Relaxed crystal structures

MgFeScO4 (P4122), relaxed in r2SCAN+U:
{"group": "P4_122", "cell": {"a": 6.041, "c": 8.537}, "sites": [["Mg", "4a", 0, 0.238, 0], ["Sc", "4b", 0.5, 0.2368, 0], ["Fe", "4c", 0.2512, 0.2512, 0.375], ["O", "8d", 0.9958, 0.2489, 0.2441], ["O", "8d", 0.5143, 0.2496, 0.2459]]}

CaYFeO4 (Cmc21), relaxed in r2SCAN+U:
{"group": "Cmc2_1", "cell": {"a": 5.338, "b": 11.663, "c": 5.564}, "sites": [["Ca", "4a", 0, 0.1046, 0.02], ["Y", "4a", 0, 0.3913, 0.9838], ["Fe", "4a", 0, 0.7541, -0.0007], ["O", "4a", 0, 0.9205, 0.9306], ["O", "4a", 0, 0.5689, 0.093], ["O", "8b", 0.2528, 0.7757, 0.2484]]}

CaFeScO4 (P21/m), relaxed in r2SCAN+U:
{"group": "P2_1/m", "cell": {"a": 9.333, "b": 3.084, "c": 10.917, "beta": 88.89}, "sites": [["Ca", "2e", 0.751, 0.25, 0.6547], ["Ca", "2e", 0.2612, 0.25, 0.8465], ["Fe", "2e", 0.422, 0.25, 0.1064], ["Fe", "2e", 0.4357, 0.25, 0.6125], ["Sc", "2e", 0.9162, 0.25, 0.3949], ["Sc", "2e", 0.928, 0.25, 0.8883], ["O", "2e", 0.2146, 0.25, 0.1682], ["O", "2e", 0.1233, 0.25, 0.4722], ["O", "2e", 0.5228, 0.25, 0.7833], ["O", "2e", 0.4197, 0.25, 0.4282], ["O", "2e", 0.6997, 0.25, 0.3321], ["O", "2e", 0.6193, 0.25, 0.0218], ["O", "2e", 0.0242, 0.25, 0.7169], ["O", "2e", 0.918, 0.25, 0.0772]]}

CaLaFeO4 (Cmc21), relaxed in r2SCAN+U:
{"group": "Cmc2_1", "cell": {"a": 5.444, "b": 12.167, "c": 5.553}, "sites": [["Ca", "4a", 0, 0.1055, 0.014], ["La", "4a", 0, 0.3909, 0.9849], ["Fe", "4a", 0, 0.7545, -0.0036], ["O", "4a", 0, 0.9211, 0.9374], ["O", "4a", 0, 0.5783, 0.0485], ["O", "8b", 0.2468, 0.7665, 0.2521]]}

CaSmFeO4 (Aem2), relaxed in r2SCAN+U:
{"group": "Aem2", "cell": {"a": 5.553, "b": 5.355, "c": 11.89}, "sites": [["Ca", "4c", 0.2663, 0.25, 0.352], ["Sm", "4c", 0.2296, 0.25, 0.6374], ["Fe", "4c", 0.2523, 0.25, -0.0123], ["O", "4c", 0.18, 0.25, 0.1692], ["O", "4c", 0.3161, 0.25, 0.8216], ["O", "4b", 0.5, 0, 0.0211], ["O", "4a", 0, 0, 0.9806]]}

MgFeScO4 (R3m), relaxed in r2SCAN+U:
{"group": "R3m", "cell": {"a": 3.312, "c": 25.262}, "sites": [["Sc", "3a", 0, 0, 0], ["Fe", "3a", 0, 0, 0.215], ["Mg", "3a", 0, 0, 0.7837], ["O", "3a", 0, 0, 0.293], ["O", "3a", 0, 0, 0.7051], ["O", "3a", 0, 0, 0.1352], ["O", "3a", 0, 0, 0.8788]]}

LuMgFeO4 (R3m), relaxed in r2SCAN+U:
{"group": "R3m", "cell": {"a": 3.415, "c": 25.131}, "sites": [["Lu", "3a", 0, 0, 0], ["Fe", "3a", 0, 0, 0.2128], ["Mg", "3a", 0, 0, 0.7857], ["O", "3a", 0, 0, 0.2899], ["O", "3a", 0, 0, 0.7068], ["O", "3a", 0, 0, 0.1338], ["O", "3a", 0, 0, 0.876]]}

SrSmFeO4 (Aem2), relaxed in r2SCAN+U:
{"group": "Aem2", "cell": {"a": 5.547, "b": 5.424, "c": 12.283}, "sites": [["Sr", "4c", 0.2553, 0.25, 0.353], ["Sm", "4c", 0.2274, 0.25, 0.6368], ["Fe", "4c", 0.252, 0.25, 0.993], ["O", "4c", 0.1879, 0.25, 0.1637], ["O", "4c", 0.283, 0.25, 0.8225], ["O", "4b", 0.5, 0, 0.0203], ["O", "4a", 0, 0, 0.9927]]}
